Relaxed point defects in CuPS (Pna21)

Each is one defect in a periodic cell, named by the atoms that it adds and removes. Nearby atoms may have rearranged, and its site needn't be the most stable one. Unless it was free, the lattice is the bulk crystal's, which may come from another functional.

One Cu vacancy (Cu31P32S32, charge -1), loosely relaxed in r2SCAN:
95
Lattice="7.2844 0 10.3393 -7.2844 0 10.3393 7.2844 -10.9525 0" pbc="T T T"
P 6.344 -10.009 1.24
P 8.138 -10.079 2.564
P 4.455 -6.358 2.561
Cu 0.988 -2.79 2.578
S 8.14 -8.355 3.743
S 4.491 -8.079 3.745
P 4.576 -4.534 3.808
P 0.961 -0.948 3.81
S 0.999 -4.62 4.055
Cu 2.713 -0.887 5.134
Cu 2.646 -8.266 5.168
Cu 6.296 -8.177 5.174
P 2.803 -4.607 5.15
Cu 6.296 -4.592 5.178
P -0.823 -0.864 5.16
S 2.797 -2.866 6.304
S -0.837 -2.595 6.335
P 6.355 -10.018 6.419
P 2.686 -6.421 6.401
S 9.944 -10.118 6.605
S 6.26 -6.327 6.627
S 2.653 -10.094 6.659
P 8.154 -10.079 7.742
Cu 1.013 -2.81 7.749
Cu 11.9 -10.077 7.764
Cu 4.63 -10.016 7.804
Cu 0.965 -6.368 7.773
P 4.46 -6.382 7.75
Cu 8.219 -6.432 7.803
Cu -2.643 -2.691 7.761
Cu 4.618 -2.698 7.752
S 0.863 -8.355 8.925
S 8.073 -8.425 8.921
S 4.545 -8.035 8.934
P -2.7 -4.539 8.993
P 4.582 -4.539 8.983
P 0.973 -0.968 8.974
S 1.013 -4.631 9.229
S 8.274 -4.641 9.228
S 4.663 -0.858 9.226
S -2.598 -0.849 9.222
Cu 9.897 -8.27 10.315
Cu -0.992 -8.172 10.333
Cu 2.7 -8.242 10.323
Cu -0.968 -4.594 10.35
P 2.818 -4.613 10.335
P 10.08 -4.62 10.326
P 6.46 -0.877 10.336
P -0.793 -0.849 10.339
Cu 6.295 -4.607 10.364
Cu -4.58 -0.887 10.351
Cu 2.685 -0.884 10.351
P 6.432 -9.934 11.49
S -4.493 -2.887 11.493
S 2.793 -2.877 11.5
S -0.835 -2.604 11.495
S 6.427 -2.609 11.504
P 2.69 -6.416 11.598
P 9.942 -6.437 11.575
S 2.661 -10.095 11.803
S 9.933 -10.106 11.811
S -1.019 -6.334 11.805
S 6.23 -6.305 11.854
P 8.112 -10.089 12.895
Cu 11.903 -10.075 12.941
Cu 4.708 -10.022 12.865
Cu 0.952 -6.355 12.946
Cu 8.219 -6.364 12.946
P 4.488 -6.321 12.934
Cu 0.99 -2.784 12.927
Cu -2.639 -2.689 12.913
Cu 4.622 -2.701 12.938
S 8.133 -8.362 14.083
S 4.488 -8.072 14.091
P 4.57 -4.527 14.208
P 0.97 -0.946 14.168
S -2.595 -0.819 14.346
S 1.002 -4.618 14.409
S 4.657 -0.858 14.396
Cu 2.667 -8.255 15.513
Cu 6.29 -8.168 15.509
P 2.794 -4.601 15.53
Cu 6.32 -4.588 15.549
P -0.815 -0.869 15.488
Cu 2.686 -0.879 15.541
P 6.347 -10.007 16.75
S 2.776 -2.868 16.698
S -0.865 -2.599 16.661
P 2.662 -6.429 16.773
S 6.267 -6.34 16.99
P 8.128 -10.083 18.089
P 4.458 -6.358 18.087
Cu 0.966 -2.79 18.108
S 4.48 -8.089 19.258
P 0.963 -0.95 19.344

One P vacancy (Cu32P31S32, charge -1), relaxed in r2SCAN:
95
Lattice="7.2844 0 10.3393 -7.2844 0 10.3393 7.2844 -10.9525 0" pbc="T T T"
P 6.297 -10.023 1.241
P 8.089 -10.082 2.545
P 4.492 -6.359 2.579
Cu 0.987 -2.775 2.574
S 8.16 -8.352 3.722
S 4.548 -8.081 3.754
P 4.62 -4.53 3.813
P 0.96 -0.936 3.811
S 1.035 -4.596 4.061
Cu 2.739 -0.842 5.11
Cu 2.768 -8.258 5.24
Cu 6.346 -8.169 5.177
P 2.838 -4.58 5.154
Cu 6.341 -4.599 5.186
P -0.822 -0.887 5.159
S 2.81 -2.838 6.31
S -0.834 -2.625 6.312
P 6.347 -10.016 6.408
P 2.713 -6.396 6.414
S 2.63 -10.115 6.66
S 9.901 -10.107 6.653
S 6.295 -6.33 6.653
P 4.472 -6.327 7.731
Cu -2.674 -2.77 7.697
Cu 1.003 -2.784 7.736
Cu 4.638 -2.689 7.747
Cu 4.616 -10.123 7.76
P 8.097 -10.147 7.778
Cu 11.888 -10.126 7.758
Cu 8.245 -6.47 7.845
Cu 0.976 -6.368 7.77
S 0.834 -8.355 8.915
S 4.457 -8.099 8.861
S 8.094 -8.429 9.044
P -2.673 -4.566 8.983
P 4.62 -4.523 8.998
P 0.873 -0.976 9.018
S -2.676 -0.967 9.111
S 1.033 -4.618 9.211
S 8.319 -4.638 9.212
S 4.622 -0.877 9.245
Cu 6.253 -7.692 10.112
Cu 2.656 -8.252 10.317
Cu -1.003 -8.177 10.341
Cu -0.948 -4.569 10.344
P 2.82 -4.587 10.327
P 10.116 -4.618 10.328
Cu -4.583 -0.907 10.322
P 6.435 -0.889 10.328
Cu 9.965 -8.311 10.398
Cu 6.347 -4.656 10.356
Cu 2.624 -0.857 10.361
P -0.946 -0.729 10.356
S -0.84 -2.585 11.44
S -4.493 -2.887 11.493
S 2.782 -2.873 11.502
S 6.43 -2.63 11.498
P 2.7 -6.42 11.563
P 9.992 -6.439 11.583
S 2.597 -10.104 11.755
S -1.002 -6.336 11.788
S 9.87 -10.109 11.868
S 6.337 -6.347 11.868
P 7.977 -9.944 12.913
Cu 0.97 -6.358 12.925
P 4.472 -6.332 12.902
Cu -2.61 -2.739 12.853
Cu 0.944 -2.718 12.916
Cu 4.62 -2.7 12.923
Cu 11.855 -10.076 12.951
Cu 8.325 -6.381 13.008
Cu 4.14 -10.005 13.334
S 4.585 -8.038 14.118
P 0.987 -0.859 14.147
S 8.265 -8.287 14.229
P 4.583 -4.539 14.168
S -2.562 -0.895 14.308
S 1.01 -4.607 14.364
S 4.661 -0.861 14.395
Cu 2.692 -8.288 15.475
Cu 6.407 -8.164 15.541
P 2.786 -4.628 15.496
Cu 6.325 -4.619 15.511
P -0.754 -0.865 15.474
Cu 2.696 -0.886 15.533
P 6.33 -10.022 16.746
S 2.777 -2.901 16.651
S -0.84 -2.596 16.654
P 2.664 -6.464 16.759
S 6.269 -6.338 16.991
P 8.11 -10.094 18.087
P 4.46 -6.388 18.093
Cu 0.986 -2.791 18.095
S 4.478 -8.125 19.253
P 0.94 -0.956 19.344

One P vacancy (Cu32P31S32, charge -3), loosely relaxed in r2SCAN:
95
Lattice="7.2844 0 10.3393 -7.2844 0 10.3393 7.2844 -10.9525 0" pbc="T T T"
P 6.184 -10.041 1.351
P 8.123 -10.103 2.497
P 4.454 -6.341 2.583
Cu 1.013 -2.748 2.577
S 8.082 -8.367 3.761
S 4.471 -8.054 3.774
P 4.58 -4.488 3.803
P 0.913 -0.896 3.814
S 1.001 -4.588 4.046
P 2.803 -4.575 5.139
Cu 2.734 -0.82 5.084
Cu 2.662 -8.249 5.233
Cu 6.292 -8.149 5.186
Cu 6.31 -4.53 5.172
P -0.818 -0.907 5.157
S 2.816 -2.83 6.276
S -0.838 -2.668 6.312
P 6.335 -10.027 6.399
P 2.676 -6.377 6.414
S 6.282 -6.287 6.619
S 2.599 -10.102 6.673
S 9.888 -10.092 6.664
Cu -2.691 -2.859 7.631
Cu 4.602 -10.129 7.75
P 4.467 -6.301 7.703
Cu 1.02 -2.834 7.692
P 8.078 -10.159 7.764
Cu 11.852 -10.116 7.814
Cu 0.961 -6.411 7.815
Cu 4.609 -2.693 7.776
Cu 8.204 -6.47 7.872
S 4.45 -8.045 8.793
S 0.891 -8.36 9.029
P -2.715 -4.589 8.992
P 4.585 -4.523 9.021
S -2.617 -1.063 8.993
P 0.931 -1.023 8.961
S 7.984 -8.451 9.054
S 1.021 -4.628 9.231
S 8.271 -4.641 9.256
S 4.609 -0.885 9.279
P -0.912 -0.872 10.236
Cu 6.108 -7.991 10.344
Cu -0.98 -4.61 10.341
Cu -4.424 -0.567 10.306
Cu 2.797 -8.317 10.401
Cu 9.866 -8.269 10.379
Cu -1.008 -8.243 10.379
P 2.801 -4.613 10.373
Cu 6.296 -4.606 10.406
P 10.08 -4.585 10.361
Cu 2.605 -0.841 10.392
P 6.406 -0.834 10.411
S -4.496 -2.808 11.442
S -0.876 -2.638 11.445
S 2.757 -2.864 11.525
S 6.407 -2.608 11.545
S 3.787 -9.95 11.601
P 2.677 -6.455 11.589
P 9.945 -6.413 11.609
Cu 6.008 -10.176 11.705
S -1.037 -6.352 11.807
S 9.724 -10.075 11.878
S 6.242 -6.347 11.875
Cu 0.91 -2.717 12.928
Cu -2.656 -2.633 12.914
Cu 11.69 -10.064 12.994
P 7.854 -9.97 12.953
Cu 0.949 -6.417 12.95
P 4.421 -6.382 13.005
Cu 8.235 -6.387 12.992
Cu 4.59 -2.698 12.956
S 4.474 -8.084 14.107
S 8.14 -8.289 14.231
P 4.546 -4.535 14.205
P 0.905 -0.867 14.183
S -2.542 -0.725 14.337
S 0.99 -4.613 14.362
S 4.628 -0.873 14.429
Cu 2.612 -8.266 15.488
Cu 6.259 -8.173 15.548
Cu 6.299 -4.674 15.534
P 2.749 -4.626 15.529
P -0.85 -0.865 15.525
Cu 2.644 -0.879 15.534
S 2.714 -2.891 16.68
S -0.84 -2.591 16.733
P 6.309 -10.016 16.815
P 2.623 -6.472 16.789
S 6.243 -6.378 17.036
P 4.417 -6.407 18.122
P 8.1 -10.084 18.157
Cu 0.964 -2.731 18.219
S 4.443 -8.129 19.309
P 1.01 -0.899 19.485

One P vacancy (Cu32P31S32, charge -5), loosely relaxed in r2SCAN:
95
Lattice="7.2844 0 10.3393 -7.2844 0 10.3393 7.2844 -10.9525 0" pbc="T T T"
P 6.555 -10.078 1.323
P 4.484 -6.387 2.587
Cu 0.929 -2.692 2.64
P 0.875 -0.722 3.712
S 8.143 -8.281 3.826
S 4.537 -8.106 3.752
P 4.579 -4.535 3.806
S 0.998 -4.61 4.046
Cu 2.694 -8.261 5.145
P -0.628 -0.93 5.095
Cu 6.423 -8.176 5.187
P 2.792 -4.607 5.15
Cu 6.318 -4.612 5.162
Cu 2.56 -0.889 5.161
S 2.759 -2.887 6.324
P 6.354 -10.065 6.391
P 2.699 -6.427 6.399
S -0.901 -2.691 6.428
S 2.642 -10.101 6.62
S 9.9 -10.084 6.638
S 6.276 -6.354 6.618
P 8.097 -10.089 7.724
P 4.486 -6.348 7.746
Cu 4.591 -2.729 7.711
Cu 4.63 -10.085 7.766
Cu 11.876 -10.069 7.758
Cu 0.976 -6.357 7.766
Cu 8.255 -6.367 7.766
Cu 0.941 -2.791 7.765
Cu -2.694 -2.731 7.777
S 0.887 -8.352 8.899
S 8.156 -8.352 8.936
S 4.49 -8.078 8.914
P -2.691 -4.533 9.038
P 4.585 -4.542 8.978
P 0.959 -0.938 9.01
S 4.615 -0.925 9.119
S 1.015 -4.627 9.247
S 8.292 -4.625 9.217
S -2.634 -0.887 9.214
Cu 9.985 -8.268 10.341
Cu 6.306 -8.179 10.337
Cu 6.306 -4.552 10.346
P -0.844 -0.864 10.318
Cu -4.605 -0.768 10.34
Cu 2.708 -0.822 10.336
Cu -0.966 -8.289 10.357
Cu 2.702 -8.343 10.411
Cu -0.961 -4.619 10.403
P 2.826 -4.623 10.364
P 10.086 -4.6 10.355
P 6.397 -0.715 10.368
S 2.796 -2.851 11.492
S -4.551 -2.842 11.476
S -0.877 -2.597 11.518
S 6.418 -2.577 11.454
P 6.315 -10.015 11.595
P 2.647 -6.454 11.591
P 9.972 -6.431 11.594
S 2.621 -10.083 11.807
S 10.036 -10.082 11.828
S -1.004 -6.372 11.834
S 6.253 -6.319 11.795
Cu 4.55 -10.078 12.858
P 8.145 -10.09 12.863
Cu 12.014 -10.138 12.911
P 4.439 -6.371 12.924
Cu 8.229 -6.358 12.939
Cu -2.725 -2.682 12.912
Cu 0.991 -2.74 12.898
Cu 4.665 -2.665 12.927
Cu 0.992 -6.409 13.025
S 8.153 -8.356 14.066
S 4.503 -8.083 14.086
P 4.588 -4.523 14.148
P 0.951 -0.919 14.158
S 1.027 -4.56 14.379
S 4.699 -0.886 14.43
S -2.698 -0.833 14.387
Cu 2.587 -8.208 15.501
Cu 6.31 -8.18 15.488
P 2.812 -4.596 15.499
Cu 6.298 -4.58 15.53
P -0.875 -0.864 15.468
Cu 2.701 -0.897 15.5
S -0.868 -2.614 16.641
P 6.331 -10.009 16.738
S 2.768 -2.868 16.692
P 2.717 -6.425 16.754
S 6.277 -6.346 16.979
P 8.125 -10.093 18.089
P 4.475 -6.337 18.095
Cu 0.95 -2.757 18.092
S 4.536 -8.083 19.264
P 0.919 -0.932 19.346

One P vacancy (Cu32P31S32, charge -2, atomic moments summing to 0.8 μB), loosely relaxed in r2SCAN:
95
Lattice="7.2844 0 10.3393 -7.2844 0 10.3393 7.2844 -10.9525 0" pbc="T T T"
P 6.191 -10.043 1.34
P 8.106 -10.108 2.51
P 4.451 -6.328 2.584
Cu 1.007 -2.761 2.578
S 8.091 -8.376 3.757
S 4.471 -8.05 3.769
P 4.581 -4.484 3.814
P 0.926 -0.907 3.81
S 1 -4.591 4.053
P 2.801 -4.572 5.148
Cu 2.74 -0.827 5.084
Cu 2.659 -8.247 5.23
Cu 6.29 -8.158 5.172
Cu 6.315 -4.53 5.178
P -0.824 -0.905 5.152
S 2.807 -2.825 6.288
S -0.836 -2.66 6.318
P 6.332 -10.024 6.395
P 2.674 -6.379 6.418
S 6.282 -6.294 6.618
S 2.592 -10.101 6.673
S 9.885 -10.093 6.659
Cu -2.688 -2.844 7.646
Cu 4.6 -10.099 7.748
P 4.468 -6.301 7.703
Cu 1.012 -2.824 7.714
P 8.08 -10.149 7.76
Cu 11.849 -10.106 7.812
Cu 0.961 -6.412 7.82
Cu 4.608 -2.694 7.773
Cu 8.209 -6.464 7.86
S 4.453 -8.046 8.805
S 0.887 -8.362 9.037
S 7.999 -8.445 9.046
P -2.712 -4.586 8.997
P 4.59 -4.524 9.02
S -2.632 -1.033 8.989
P 0.907 -1.004 8.985
S 1.016 -4.625 9.234
S 8.274 -4.646 9.252
S 4.609 -0.882 9.273
P -0.94 -0.854 10.247
Cu 6.142 -7.963 10.32
Cu -0.975 -4.601 10.349
Cu -4.443 -0.601 10.304
Cu 2.801 -8.327 10.405
Cu 9.877 -8.266 10.374
Cu -1.013 -8.232 10.389
P 2.801 -4.615 10.365
Cu 6.302 -4.612 10.407
P 10.08 -4.589 10.359
Cu 2.607 -0.861 10.384
P 6.4 -0.847 10.404
S -4.497 -2.819 11.448
S -0.887 -2.613 11.448
S 2.756 -2.875 11.524
S 6.406 -2.614 11.545
S 3.725 -9.989 11.606
P 2.678 -6.458 11.586
P 9.944 -6.414 11.607
Cu 5.962 -10.147 11.746
S -1.035 -6.343 11.814
S 9.744 -10.083 11.86
S 6.248 -6.354 11.877
P 7.886 -9.984 12.95
Cu 0.909 -2.721 12.925
Cu -2.659 -2.629 12.924
Cu 11.702 -10.06 13.003
Cu 0.952 -6.418 12.954
P 4.425 -6.386 12.996
Cu 8.238 -6.383 12.996
Cu 4.587 -2.701 12.954
S 4.491 -8.108 14.085
S 8.141 -8.298 14.217
P 4.553 -4.539 14.203
P 0.911 -0.878 14.185
S -2.538 -0.721 14.338
S 0.992 -4.616 14.364
S 4.626 -0.878 14.425
Cu 2.636 -8.257 15.466
Cu 6.261 -8.173 15.544
Cu 6.303 -4.667 15.541
P 2.755 -4.627 15.523
P -0.845 -0.866 15.527
Cu 2.647 -0.883 15.541
S 2.722 -2.894 16.682
S -0.84 -2.59 16.732
P 6.308 -10.015 16.814
P 2.632 -6.472 16.783
S 6.249 -6.38 17.035
P 4.425 -6.403 18.119
P 8.095 -10.08 18.157
Cu 0.964 -2.743 18.212
S 4.449 -8.122 19.306
P 0.99 -0.906 19.47

One P vacancy (Cu32P31S32, charge -4, atomic moments summing to 0.7 μB), loosely relaxed in r2SCAN:
95
Lattice="7.2844 0 10.3393 -7.2844 0 10.3393 7.2844 -10.9525 0" pbc="T T T"
P 6.561 -10.091 1.332
P 4.485 -6.384 2.586
Cu 0.928 -2.693 2.627
S 4.531 -8.101 3.745
P 0.872 -0.712 3.712
S 8.139 -8.328 3.835
P 4.581 -4.531 3.803
S 0.999 -4.591 4.036
Cu 2.689 -8.255 5.145
P 2.796 -4.6 5.146
P -0.676 -0.893 5.108
Cu 6.412 -8.168 5.189
Cu 6.313 -4.602 5.166
Cu 2.545 -0.905 5.159
S 2.772 -2.877 6.323
P 6.339 -10.04 6.409
P 2.689 -6.423 6.401
S -0.874 -2.66 6.38
S 2.634 -10.097 6.62
S 9.906 -10.094 6.639
S 6.275 -6.343 6.622
P 8.103 -10.085 7.732
P 4.482 -6.352 7.745
Cu 4.598 -2.729 7.722
Cu 4.613 -10.083 7.773
Cu 11.88 -10.069 7.761
Cu 0.972 -6.371 7.776
Cu 8.253 -6.362 7.772
Cu 0.949 -2.789 7.76
Cu -2.669 -2.726 7.75
S 0.879 -8.36 8.914
S 8.154 -8.35 8.935
S 4.487 -8.077 8.912
P -2.682 -4.53 9.025
P 4.591 -4.542 8.989
P 0.963 -0.94 9.009
S 4.617 -0.922 9.126
S 1.015 -4.625 9.237
S 8.295 -4.62 9.22
S -2.632 -0.892 9.207
Cu 9.982 -8.265 10.341
Cu 6.304 -8.18 10.336
P -0.844 -0.865 10.316
Cu -4.596 -0.758 10.34
Cu 2.708 -0.826 10.34
Cu 2.706 -8.353 10.409
Cu -0.965 -8.292 10.374
Cu -0.958 -4.623 10.398
P 2.821 -4.62 10.358
P 10.092 -4.59 10.352
Cu 6.316 -4.548 10.36
P 6.399 -0.722 10.362
S 2.79 -2.858 11.492
S -4.54 -2.829 11.47
S -0.872 -2.6 11.512
S 6.421 -2.568 11.468
P 6.311 -10.016 11.594
P 2.663 -6.462 11.582
P 9.973 -6.423 11.587
S 2.621 -10.082 11.817
S 10.024 -10.081 11.825
S -0.995 -6.375 11.835
S 6.258 -6.323 11.796
Cu 4.55 -10.079 12.865
P 8.14 -10.091 12.862
Cu 12.007 -10.135 12.9
P 4.448 -6.368 12.925
Cu 8.234 -6.354 12.941
Cu 0.986 -2.767 12.91
Cu -2.718 -2.681 12.907
Cu 4.661 -2.661 12.929
Cu 0.997 -6.438 13.023
S 8.153 -8.356 14.064
S 4.502 -8.08 14.09
P 4.587 -4.521 14.147
P 0.948 -0.93 14.153
S 1.019 -4.598 14.379
S 4.677 -0.873 14.424
S -2.691 -0.835 14.388
Cu 2.58 -8.217 15.505
Cu 6.312 -8.18 15.485
P 2.813 -4.605 15.499
Cu 6.302 -4.587 15.527
P -0.873 -0.865 15.469
Cu 2.688 -0.892 15.507
S -0.864 -2.613 16.645
P 6.331 -10.008 16.737
S 2.771 -2.876 16.681
P 2.712 -6.43 16.76
S 6.28 -6.342 16.978
P 8.12 -10.095 18.09
P 4.478 -6.344 18.097
Cu 0.956 -2.755 18.088
S 4.539 -8.085 19.269
P 0.929 -0.932 19.347

One S vacancy (Cu32P32S31, charge -2), loosely relaxed in r2SCAN:
95
Lattice="7.2844 0 10.3393 -7.2844 0 10.3393 7.2844 -10.9525 0" pbc="T T T"
P 3.074 -4.674 0.099
P 6.275 -10.032 1.366
P 8.182 -10.039 2.602
P 4.461 -6.426 2.575
Cu 1.027 -2.627 2.655
P 4.547 -4.461 3.614
S 8.084 -8.316 3.849
S 4.497 -8.124 3.785
S 1.037 -4.553 3.959
P 0.834 -0.847 3.953
Cu 6.245 -4.464 5.042
P 2.82 -4.558 5.087
Cu 2.635 -8.247 5.164
Cu 6.285 -8.097 5.23
P -0.873 -0.827 5.23
Cu 2.549 -0.878 5.353
S -0.853 -2.63 6.332
P 2.728 -6.374 6.361
S 2.806 -2.907 6.364
P 6.307 -9.956 6.46
S 2.619 -10.061 6.644
S 6.311 -6.199 6.575
S 9.912 -10.04 6.703
P 4.529 -6.257 7.694
Cu -2.66 -2.819 7.711
Cu 0.97 -2.777 7.734
P 8.094 -10.054 7.759
Cu 11.911 -10.063 7.827
Cu 4.56 -10.009 7.782
Cu 1.006 -6.383 7.755
Cu 8.275 -6.293 7.783
Cu 4.679 -2.682 7.774
S 4.606 -7.999 8.847
S 8.101 -8.315 8.937
P -2.613 -4.659 8.941
S 0.794 -8.331 8.971
P 4.646 -4.498 9.033
P 0.973 -0.943 8.978
S -2.565 -0.918 9.057
S 1.058 -4.611 9.209
S 8.448 -4.619 9.333
S 4.694 -0.863 9.264
Cu 2.694 -7.782 9.895
Cu -4.478 -0.884 10.101
Cu 9.883 -8.394 10.337
Cu -0.903 -4.678 10.344
P -0.83 -0.939 10.273
Cu 2.691 -0.893 10.342
Cu -1.031 -8.23 10.412
Cu 6.318 -8.233 10.419
P 2.839 -4.584 10.351
Cu 6.41 -4.577 10.357
P 6.479 -0.816 10.41
P 10.034 -6.548 11.546
S 2.791 -2.857 11.529
S -0.926 -2.657 11.451
S 6.53 -2.599 11.534
P 6.197 -10.116 11.58
P 2.668 -6.407 11.592
S -0.997 -6.393 11.828
S 6.289 -6.348 11.799
S 9.825 -10.167 11.854
Cu -3.241 -3.313 12.082
S -4.411 -1.44 12.17
Cu -2.695 -0.093 12.672
P 4.483 -6.403 12.905
Cu 8.293 -6.384 12.921
Cu 0.911 -2.773 12.902
Cu 4.681 -2.699 12.927
P 8.029 -10.134 12.952
Cu 11.779 -10.122 13
Cu 0.971 -6.413 12.985
S 4.451 -8.216 13.899
S 8.097 -8.37 14.087
P 4.599 -4.567 14.145
P 0.899 -0.974 14.221
S 1.022 -4.615 14.375
S 4.612 -0.888 14.455
S -2.622 -0.844 14.724
Cu 2.714 -8.231 15.43
Cu 6.207 -8.233 15.422
P 2.814 -4.615 15.493
Cu 6.361 -4.602 15.47
P -0.825 -0.869 15.644
Cu 2.641 -0.889 15.563
P 2.708 -6.45 16.726
S 2.779 -2.9 16.684
P 6.36 -9.986 16.804
S -0.761 -2.644 16.77
S 6.322 -6.408 16.878
P 4.53 -6.407 18.026
P 8.116 -10.048 18.107
Cu 1.038 -2.814 18.242
S 4.496 -8.086 19.268
P 0.966 -0.885 19.366

One S vacancy (Cu32P32S31, charge -4), loosely relaxed in r2SCAN:
95
Lattice="7.2844 0 10.3393 -7.2844 0 10.3393 7.2844 -10.9525 0" pbc="T T T"
P 6.446 -10.012 1.344
P 8.379 -10.099 2.556
P 4.505 -6.315 2.603
Cu 1.035 -2.774 2.57
S 8.172 -8.366 3.802
S 4.522 -8.043 3.769
P 4.627 -4.419 3.799
P 0.919 -0.947 3.863
S 1.054 -4.613 4.041
Cu 2.618 -8.242 5.131
P -0.83 -0.897 5.136
Cu 6.336 -8.188 5.178
P 2.855 -4.555 5.157
Cu 6.343 -4.494 5.188
Cu 2.671 -0.877 5.178
S -0.816 -2.647 6.34
P 6.365 -10.037 6.42
P 2.721 -6.392 6.376
S 2.842 -2.827 6.353
S 2.634 -10.059 6.629
S 6.3 -6.31 6.581
S 9.968 -10.128 6.67
P 4.508 -6.34 7.71
Cu -2.653 -2.801 7.705
Cu 4.604 -10.072 7.758
P 8.149 -10.12 7.776
Cu 11.936 -10.08 7.833
Cu 8.25 -6.459 7.755
Cu 1.002 -6.379 7.763
Cu 1.005 -2.734 7.77
Cu 4.704 -2.698 7.774
S 4.552 -8.045 8.871
S 8.152 -8.387 8.991
S 0.982 -8.287 9.013
P -2.676 -4.591 9.001
P 4.598 -4.538 8.999
S -2.644 -0.966 9.1
P 0.939 -0.924 9.078
S 8.307 -4.698 9.197
S 1.029 -4.619 9.221
S 4.716 -0.871 9.28
Cu -4.379 -0.017 10.155
P 2.823 -4.651 10.341
P 10.088 -4.654 10.334
Cu 2.836 -8.452 10.427
Cu 6.311 -8.278 10.396
Cu 9.991 -8.337 10.421
Cu -0.894 -8.194 10.382
Cu -0.946 -4.553 10.371
Cu 6.339 -4.592 10.353
P -0.975 -0.785 10.357
Cu 2.708 -0.845 10.404
P 6.519 -0.829 10.404
S -4.528 -2.886 11.346
P 2.713 -6.53 11.548
S 2.774 -2.906 11.505
S -0.898 -2.561 11.497
S 6.453 -2.615 11.526
P 10.004 -6.451 11.609
P 5.736 -10.02 11.656
S -0.976 -6.311 11.834
S 6.285 -6.344 11.802
S 10.042 -10.114 11.891
Cu 3.393 -10.032 12.285
P 7.996 -10.156 12.83
P 4.474 -6.398 12.907
Cu 0.953 -2.726 12.942
Cu 4.615 -2.728 12.928
Cu -2.808 -2.631 12.861
Cu 11.988 -10.081 13.007
Cu 1.021 -6.417 12.96
Cu 8.261 -6.417 12.962
S -3.22 -0.629 13.793
S 4.457 -8.206 13.927
S 8.095 -8.401 14.076
P 4.612 -4.579 14.17
P 0.904 -0.915 14.234
S 1.045 -4.637 14.382
S 4.61 -0.894 14.415
Cu 2.73 -8.276 15.506
Cu 6.239 -8.274 15.458
P 2.828 -4.63 15.514
Cu 6.357 -4.629 15.528
P -0.903 -0.917 15.585
Cu 2.667 -0.881 15.552
S 2.801 -2.899 16.669
P 6.392 -10.057 16.812
P 2.727 -6.47 16.765
S -0.689 -2.648 16.85
S 6.292 -6.409 16.962
P 8.129 -10.019 18.121
P 4.517 -6.398 18.107
Cu 1.097 -2.737 18.269
S 4.548 -8.099 19.32
P 1.112 -0.837 19.463

One S vacancy (Cu32P32S31, charge -1, atomic moments summing to 0.8 μB), loosely relaxed in r2SCAN:
95
Lattice="7.2844 0 10.3393 -7.2844 0 10.3393 7.2844 -10.9525 0" pbc="T T T"
P 3.063 -4.675 0.089
P 6.268 -10.02 1.357
P 8.193 -9.998 2.554
P 4.458 -6.427 2.571
Cu 1.084 -2.602 2.672
P 4.542 -4.463 3.617
S 8.083 -8.319 3.846
S 4.494 -8.118 3.788
S 1.03 -4.547 3.969
P 0.884 -0.788 3.953
Cu 6.246 -4.462 5.035
P 2.826 -4.554 5.096
Cu 2.634 -8.242 5.166
Cu 6.282 -8.099 5.227
P -0.889 -0.881 5.208
Cu 2.574 -0.888 5.358
S -0.858 -2.652 6.339
P 6.327 -9.984 6.419
P 2.722 -6.372 6.367
S 2.811 -2.905 6.374
S 2.618 -10.064 6.64
S 6.308 -6.2 6.566
S 9.917 -10.049 6.698
P 4.533 -6.252 7.688
Cu -2.67 -2.811 7.719
Cu 0.972 -2.791 7.738
P 8.1 -10.069 7.758
Cu 11.911 -10.067 7.831
Cu 4.581 -10.019 7.758
Cu 1.002 -6.392 7.763
Cu 8.267 -6.298 7.775
Cu 4.687 -2.685 7.783
S 4.61 -8.014 8.822
S 8.095 -8.323 8.922
P -2.613 -4.657 8.943
S 0.8 -8.34 8.977
P 4.656 -4.499 9.045
P 0.965 -0.958 8.982
S -2.586 -0.908 9.069
S 1.054 -4.619 9.216
S 8.439 -4.623 9.325
S 4.694 -0.866 9.276
Cu 2.706 -7.79 9.886
Cu -4.492 -0.867 10.134
Cu 9.874 -8.389 10.33
Cu -0.903 -4.676 10.349
P -0.839 -0.936 10.28
Cu 2.685 -0.893 10.344
Cu -1.037 -8.222 10.405
Cu 6.311 -8.217 10.406
P 2.839 -4.588 10.35
Cu 6.42 -4.553 10.383
P 6.482 -0.809 10.412
P 10.028 -6.546 11.543
S 2.777 -2.86 11.526
S -0.959 -2.656 11.461
P 6.202 -10.1 11.571
P 2.669 -6.418 11.586
S 6.544 -2.583 11.573
S 9.821 -10.161 11.849
S -1 -6.393 11.829
S 6.291 -6.348 11.799
Cu -3.269 -3.305 12.081
S -4.398 -1.403 12.2
Cu -2.694 -0.026 12.709
P 4.481 -6.416 12.9
Cu 8.29 -6.381 12.921
Cu 0.894 -2.771 12.899
Cu 4.659 -2.727 12.913
P 8.033 -10.126 12.954
Cu 11.775 -10.103 13
Cu 0.97 -6.414 12.982
S 4.45 -8.229 13.901
S 8.096 -8.365 14.094
P 4.596 -4.585 14.145
P 0.905 -0.973 14.216
S 1.02 -4.616 14.368
S 4.61 -0.901 14.426
S -2.601 -0.852 14.728
Cu 2.715 -8.237 15.432
Cu 6.204 -8.24 15.426
P 2.809 -4.618 15.489
Cu 6.352 -4.623 15.478
Cu 2.648 -0.891 15.557
P -0.806 -0.874 15.652
P 2.704 -6.452 16.724
S 2.781 -2.901 16.678
P 6.364 -9.991 16.811
S -0.759 -2.65 16.772
S 6.32 -6.419 16.888
P 4.525 -6.408 18.026
P 8.121 -10.05 18.109
Cu 1.041 -2.819 18.236
S 4.488 -8.086 19.267
P 0.965 -0.893 19.362
